Relaxed structures: P4/mmm BaNb7O9(001) on Pnma P2O5(100)

6 cells of BaNb7O9(001) on 3 of P2O5(100), with [100] along [011]; the film is strained by +3.0% and −4.2% in the plane and +0.6% along its normal. The learned potential PET-MAD placed the film on the substrate, for up to three pairs of terminations. DFT then relaxed up to 6 Å on each side of the interface, with the rest of the substrate held and the rest of the film rigid, and the same atoms of each slab alone.

The strained slab of P4/mmm BaNb7O9(001) alone (6 Ba, 42 Nb and 54 O atoms), relaxed in r2SCAN+rVV10:
102
Lattice="4.8876 7.0947 0 -9.7751 7.0947 0 0 0 24" pbc="T T F"
O 2.054 2.98 6.761
O -1.2 5.346 6.76
O -4.462 7.704 6.761
O 1.239 8.888 6.761
O -2.016 11.259 6.76
O -5.273 13.62 6.76
Ba -0.783 2.414 6.889
Ba -4.044 4.784 6.889
Ba 1.656 5.96 6.889
Ba -7.304 7.139 6.889
Ba -1.597 8.326 6.889
Ba -4.859 10.692 6.889
O 0.839 1.218 8.735
O -2.42 3.583 8.734
O 3.282 4.765 8.734
O -5.678 5.947 8.735
O 0.024 7.13 8.735
O -3.235 9.495 8.734
Nb 2.062 2.992 8.813
O 0.433 4.175 8.753
Nb -1.197 5.357 8.814
O -2.826 6.54 8.753
Nb 4.505 6.54 8.813
Nb -4.456 7.722 8.812
O 2.876 7.723 8.753
O -6.084 8.905 8.753
Nb 1.247 8.905 8.812
O -0.382 10.087 8.753
Nb -2.011 11.269 8.813
O -3.64 12.452 8.753
Nb 0.838 1.217 10.84
Nb -2.419 3.584 10.84
Nb 3.283 4.766 10.84
Nb -5.678 5.946 10.84
Nb 0.024 7.128 10.84
Nb -3.233 9.496 10.839
O -0.789 2.401 10.899
Nb 0.432 4.176 10.875
O -4.047 4.766 10.899
O 1.655 5.949 10.899
Nb -2.825 6.54 10.875
O -7.306 7.131 10.899
Nb 2.877 7.722 10.875
O -1.604 8.314 10.899
Nb -6.084 8.905 10.875
Nb -0.382 10.088 10.875
O -4.862 10.679 10.899
Nb -3.641 12.452 10.875
Nb 2.063 2.995 12.943
Nb -1.195 5.36 12.943
Nb 4.507 6.543 12.943
Nb -4.454 7.725 12.943
Nb 1.249 8.907 12.943
Nb -2.01 11.272 12.943
O 0.84 1.22 12.969
O -2.418 3.585 12.969
O 0.43 4.174 12.982
O 3.284 4.767 12.969
O -5.676 5.95 12.969
O -2.828 6.539 12.982
O 0.026 7.132 12.969
O 2.874 7.721 12.982
O -6.087 8.904 12.982
O -3.233 9.497 12.969
O -0.384 10.086 12.982
O -3.643 12.451 12.982
O -0.789 2.401 14.992
O -4.047 4.766 14.992
O 1.655 5.948 14.992
O -7.306 7.131 14.992
O -1.603 8.313 14.992
O -4.862 10.678 14.992
Nb 0.833 1.212 15.185
Nb -2.425 3.576 15.185
Nb 0.436 4.173 15.155
Nb 3.277 4.759 15.185
Nb -5.684 5.941 15.185
Nb -2.822 6.538 15.155
Nb 0.018 7.124 15.185
Nb 2.88 7.72 15.155
Nb -6.08 8.903 15.155
Nb -3.24 9.489 15.185
Nb -0.378 10.085 15.155
Nb -3.637 12.45 15.155
Nb 2.066 3.003 17.079
Nb -1.193 5.368 17.079
Nb 4.51 6.551 17.079
Nb -4.451 7.733 17.079
Nb 1.251 8.915 17.079
Nb -2.007 11.28 17.079
O 0.838 1.216 17.188
O -2.421 3.58 17.188
O 0.429 4.173 17.233
O 3.281 4.763 17.188
O -5.679 5.945 17.188
O -2.83 6.538 17.233
O 0.023 7.128 17.188
O 2.873 7.72 17.233
O -6.088 8.903 17.233
O -3.235 9.493 17.188
O -0.386 10.085 17.233
O -3.644 12.45 17.233

The interface (6 Ba, 42 Nb, 174 O and 48 P atoms), relaxed in r2SCAN+rVV10:
270
Lattice="4.8876 7.0947 0 -9.7751 7.0947 0 0 0 44.8" pbc="T T F"
O -6.124 6.561 6.704
O -1.236 6.561 6.704
O 3.651 6.561 6.704
P -6.109 5.934 7.998
P -1.222 5.934 7.998
P 3.666 5.934 7.998
O -4.882 4.971 8.28
O -2.437 4.96 8.296
O 0.006 4.971 8.28
O 2.451 4.96 8.296
O -4.882 12.065 8.28
O -2.437 12.054 8.296
O -1.222 2.228 8.405
O -6.11 9.322 8.405
O -1.222 9.322 8.405
P -3.665 4.912 9.287
P 1.223 4.912 9.287
O -6.108 6.874 9.282
O -1.22 6.874 9.282
O 3.667 6.874 9.282
P -3.665 12.006 9.287
P -1.223 1.339 9.541
P -6.11 8.434 9.541
P -1.223 8.434 9.541
O -3.67 3.374 9.639
O 1.217 3.374 9.639
O -3.67 10.468 9.639
O -3.668 5.878 10.362
O 1.219 5.878 10.362
O -3.668 12.973 10.362
O 0.008 1.429 10.531
O -7.342 8.523 10.53
O -4.88 8.523 10.531
O -2.454 8.523 10.53
O 0.008 8.523 10.531
O 2.433 8.523 10.53
P 1.22 2.371 10.849
P -3.667 9.466 10.849
P 1.22 9.466 10.849
O -1.222 4.155 11.199
O -6.11 11.25 11.199
O -1.222 11.25 11.199
O -3.667 2.894 12.205
O 1.221 2.894 12.205
O -3.667 9.989 12.205
P -6.109 4.648 12.568
P -1.221 4.648 12.568
P -6.109 11.743 12.568
O -7.324 5.58 12.915
O -4.895 5.58 12.915
O -2.436 5.58 12.915
O -0.007 5.58 12.915
O 2.451 5.58 12.915
O -4.895 12.675 12.915
O -1.222 1.127 12.998
O -6.109 8.222 12.998
O -1.222 8.222 12.998
O -1.222 3.616 13.747
O -6.109 10.711 13.747
O -1.222 10.711 13.747
P -3.666 5.626 13.896
P 1.222 5.626 13.896
P -3.666 12.721 13.896
P -1.222 2.079 14.08
P -6.109 9.174 14.08
P -1.222 9.174 14.08
O -8.553 7.163 14.229
O -3.666 7.163 14.229
O 1.222 7.163 14.229
O -3.666 4.675 14.977
O 1.222 4.675 14.977
O -3.666 11.77 14.977
O -2.451 2.033 15.06
O 0.007 2.033 15.06
O -7.338 9.127 15.06
O -4.88 9.127 15.06
O -2.451 9.127 15.06
O 0.007 9.127 15.06
P -8.553 8.202 15.4
P -3.666 8.202 15.4
P 1.222 8.202 15.4
O -6.109 6.475 15.729
O -1.222 6.475 15.729
O 3.666 6.475 15.729
O -8.553 7.714 16.77
O -3.666 7.714 16.77
O 1.222 7.714 16.77
P -6.109 5.988 17.098
P -1.222 5.988 17.098
P 3.666 5.988 17.098
O -4.895 5.062 17.439
O -2.437 5.062 17.439
O -0.007 5.062 17.439
O 2.451 5.062 17.439
O -4.895 12.157 17.439
O -2.436 12.157 17.439
O -1.222 2.42 17.522
O -6.109 9.515 17.522
O -1.222 9.515 17.522
O -6.109 7.026 18.27
O -1.222 7.026 18.27
O 3.666 7.026 18.27
P -3.666 5.016 18.419
P 1.222 5.016 18.419
P -3.666 12.111 18.419
P -1.222 1.468 18.603
P -6.109 8.563 18.603
P -1.222 8.563 18.603
O -3.666 3.479 18.752
O 1.222 3.479 18.752
O -3.666 10.574 18.752
O -3.666 5.967 19.5
O 1.222 5.967 19.5
O -3.666 13.062 19.5
O 0.007 1.515 19.583
O -7.338 8.61 19.583
O -4.88 8.61 19.583
O -2.451 8.61 19.583
O 0.007 8.61 19.583
O 2.437 8.61 19.583
P 1.223 2.447 19.929
P -3.666 9.541 19.934
P 1.222 9.541 19.938
O -6.083 11.407 20.188
O -1.206 4.147 20.286
O -1.294 11.168 20.384
O -3.663 2.93 21.31
O 1.24 2.956 21.293
O -3.695 10.031 21.304
P -1.209 4.702 21.63
P -6.072 11.905 21.553
P -6.17 4.61 21.735
O -2.443 5.619 21.937
O -0.011 5.678 21.924
O 2.46 5.699 21.921
O -4.887 12.87 21.919
O -4.913 5.519 21.99
O -7.328 5.638 22.046
O -6.102 8.329 22.033
O -1.188 1.231 22.176
O -1.298 8.262 22.257
O -5.971 10.864 22.718
O -1.156 3.726 22.872
P -3.667 5.681 22.94
P 1.226 5.778 22.904
O -1.352 10.74 22.998
P -3.706 12.891 22.976
P -6.101 9.338 23.066
P -1.223 2.199 23.247
O -3.722 7.256 23.153
O -8.538 7.36 23.239
O 1.208 7.352 23.154
P -1.325 9.19 23.365
O -7.437 9.464 23.901
O -3.607 4.808 24.09
O 1.228 4.907 24.056
O -3.806 12.029 24.134
O -2.494 2.182 24.189
O -4.971 9.182 24.17
O -0.069 2.081 24.34
O -0.063 9.146 24.348
P -8.465 8.405 24.423
O -2.516 9.008 24.436
P -3.848 8.101 24.498
P 1.228 8.244 24.463
O -4.123 7.248 25.638
O 1.361 7.478 25.686
O -8.102 7.883 25.721
O -2.72 5.128 27.849
O -2.322 2.157 27.868
O 0.515 2.723 27.854
O -5.569 4.529 27.858
O 0.121 5.692 27.882
O 2.983 6.284 27.878
Nb -4.302 6.387 27.926
O -8.867 6.832 27.947
O -5.994 7.471 27.878
O -3.101 8.104 27.915
O -0.286 8.658 27.863
O -6.402 10.409 27.861
O -3.543 11.013 27.864
Nb -1.099 3.936 27.959
Nb 1.345 7.462 27.967
Nb -7.683 8.559 27.96
Nb -1.868 9.898 27.967
Nb -5.205 12.146 27.975
Nb -2.321 2.153 29.867
Nb 0.524 2.733 29.926
Nb -5.572 4.522 29.858
Nb -2.726 5.12 29.921
Nb 0.121 5.693 29.881
Nb 2.969 6.277 29.94
Nb -8.84 6.873 29.926
Nb -5.979 7.465 29.936
Nb -3.132 8.064 29.902
Nb -0.279 8.666 29.933
Nb -6.398 10.419 29.859
Nb -3.538 11.015 29.934
O -0.702 0.961 30.066
O -3.942 3.345 30.052
O 1.746 4.502 30.056
O -7.202 5.694 30.064
O -1.496 6.889 30.062
O -4.766 9.245 30.059
O -2.322 2.152 32.081
O 0.528 2.739 32.074
Nb -1.1 3.923 32.097
O -5.569 4.524 32.08
O -2.726 5.109 32.072
O 0.125 5.698 32.084
Nb -4.351 6.296 32.101
O 2.971 6.284 32.081
O -8.841 6.872 32.099
O -5.985 7.471 32.08
Nb 1.347 7.474 32.095
O -3.128 8.07 32.092
Nb -7.617 8.651 32.095
O -0.281 8.657 32.076
Nb -1.899 9.854 32.102
O -6.399 10.418 32.08
O -3.542 11.017 32.078
Nb -5.185 12.18 32.1
O -0.693 0.969 34.129
O -3.951 3.334 34.129
O 1.751 4.517 34.129
O -7.21 5.699 34.129
O -1.507 6.882 34.129
O -4.766 9.247 34.129
Nb -2.323 2.151 34.209
Nb 0.535 2.741 34.203
Nb -5.582 4.516 34.209
Nb -2.724 5.106 34.203
Nb 0.12 5.698 34.209
Nb 2.978 6.288 34.203
Nb -8.84 6.881 34.209
Nb -5.982 7.471 34.203
Nb -3.138 8.063 34.209
Nb -0.28 8.653 34.203
Nb -6.396 10.428 34.209
Nb -3.538 11.018 34.203
Nb -1.098 3.93 36.213
Nb -4.357 6.295 36.213
Nb 1.345 7.477 36.213
Nb -7.615 8.659 36.213
Nb -1.913 9.842 36.213
Nb -5.171 12.207 36.213
O -2.32 2.153 36.316
O 0.532 2.746 36.318
O -5.578 4.518 36.316
O -2.726 5.111 36.318
O 0.124 5.7 36.316
O 2.976 6.294 36.318
O -8.837 6.883 36.316
O -5.985 7.476 36.318
O -3.135 8.065 36.316
O -0.282 8.659 36.318
O -6.393 10.43 36.316
O -3.541 11.024 36.318
Ba -0.689 0.976 38.175
Ba -3.948 3.34 38.175
Ba 1.754 4.523 38.175
Ba -7.206 5.705 38.175
Ba -1.504 6.888 38.175
Ba -4.762 9.253 38.175
O -1.104 3.922 38.273
O -4.362 6.287 38.273
O 1.34 7.47 38.273
O -7.62 8.652 38.273
O -1.918 9.835 38.273
O -5.177 12.2 38.273

The strained slab of P4/mmm BaNb7O9(001) alone (6 Ba, 42 Nb and 54 O atoms), relaxed in r2SCAN+rVV10:
102
Lattice="4.8876 7.0947 0 -9.7751 7.0947 0 0 0 24" pbc="T T F"
O -2.289 2.178 6.838
O 0.561 2.768 6.828
O -5.547 4.542 6.838
O -2.697 5.133 6.827
O 0.154 5.725 6.838
O 3.005 6.315 6.827
O -8.806 6.907 6.839
O -5.956 7.498 6.828
O -3.103 8.089 6.838
O -0.254 8.681 6.828
O -6.362 10.454 6.838
O -3.512 11.046 6.827
Nb -1.064 3.957 6.941
Nb -4.323 6.322 6.941
Nb 1.38 7.504 6.94
Nb -7.58 8.687 6.941
Nb -1.879 9.87 6.941
Nb -5.137 12.235 6.941
Nb -2.29 2.176 8.837
Nb -5.548 4.541 8.838
Nb 0.155 5.725 8.838
Nb -8.806 6.908 8.838
Nb -3.104 8.09 8.838
Nb -6.363 10.453 8.838
Nb 0.563 2.771 8.893
Nb -2.695 5.136 8.893
Nb 3.007 6.319 8.893
Nb -5.953 7.501 8.893
Nb -0.251 8.683 8.893
Nb -3.509 11.048 8.893
O -0.658 0.998 9.02
O -3.917 3.362 9.02
O 1.785 4.545 9.02
O -7.175 5.727 9.02
O -1.473 6.91 9.02
O -4.731 9.275 9.02
O -2.287 2.18 11.042
O 0.562 2.77 11.036
O -5.545 4.545 11.042
O -2.696 5.135 11.036
O 0.157 5.727 11.042
O 3.006 6.317 11.036
O -8.803 6.909 11.043
O -5.955 7.5 11.036
O -3.101 8.092 11.043
O -0.253 8.682 11.036
O -6.359 10.457 11.043
O -3.511 11.047 11.036
Nb -1.066 3.954 11.066
Nb -4.324 6.319 11.066
Nb 1.378 7.502 11.064
Nb -7.582 8.685 11.063
Nb -1.88 9.867 11.064
Nb -5.138 12.232 11.066
O -0.662 0.999 13.086
O -3.92 3.364 13.086
O 1.782 4.546 13.086
O -7.179 5.728 13.086
O -1.476 6.911 13.086
O -4.735 9.276 13.086
Nb -2.292 2.18 13.166
Nb 0.566 2.77 13.159
Nb -5.551 4.545 13.166
Nb -2.693 5.135 13.159
Nb 0.152 5.728 13.166
Nb 3.01 6.317 13.159
Nb -8.809 6.91 13.166
Nb -5.951 7.5 13.159
Nb -3.107 8.093 13.166
Nb -0.249 8.682 13.159
Nb -6.365 10.458 13.166
Nb -3.507 11.047 13.159
Nb -1.067 3.959 15.17
Nb -4.326 6.324 15.17
Nb 1.377 7.506 15.17
Nb -7.584 8.689 15.17
Nb -1.882 9.871 15.17
Nb -5.14 12.236 15.17
O -2.289 2.182 15.273
O 0.563 2.776 15.275
O -5.547 4.547 15.273
O -2.695 5.141 15.275
O 0.155 5.729 15.273
O 3.007 6.323 15.275
O -8.806 6.912 15.273
O -5.954 7.505 15.275
O -3.103 8.094 15.273
O -0.251 8.688 15.275
O -6.362 10.459 15.273
O -3.51 11.053 15.275
Ba -0.658 1.005 17.132
Ba -3.917 3.37 17.132
Ba 1.785 4.552 17.132
Ba -7.175 5.735 17.132
Ba -1.473 6.917 17.132
Ba -4.731 9.282 17.132
O -1.073 3.952 17.23
O -4.331 6.317 17.23
O 1.371 7.499 17.23
O -7.589 8.682 17.23
O -1.887 9.864 17.23
O -5.146 12.229 17.23
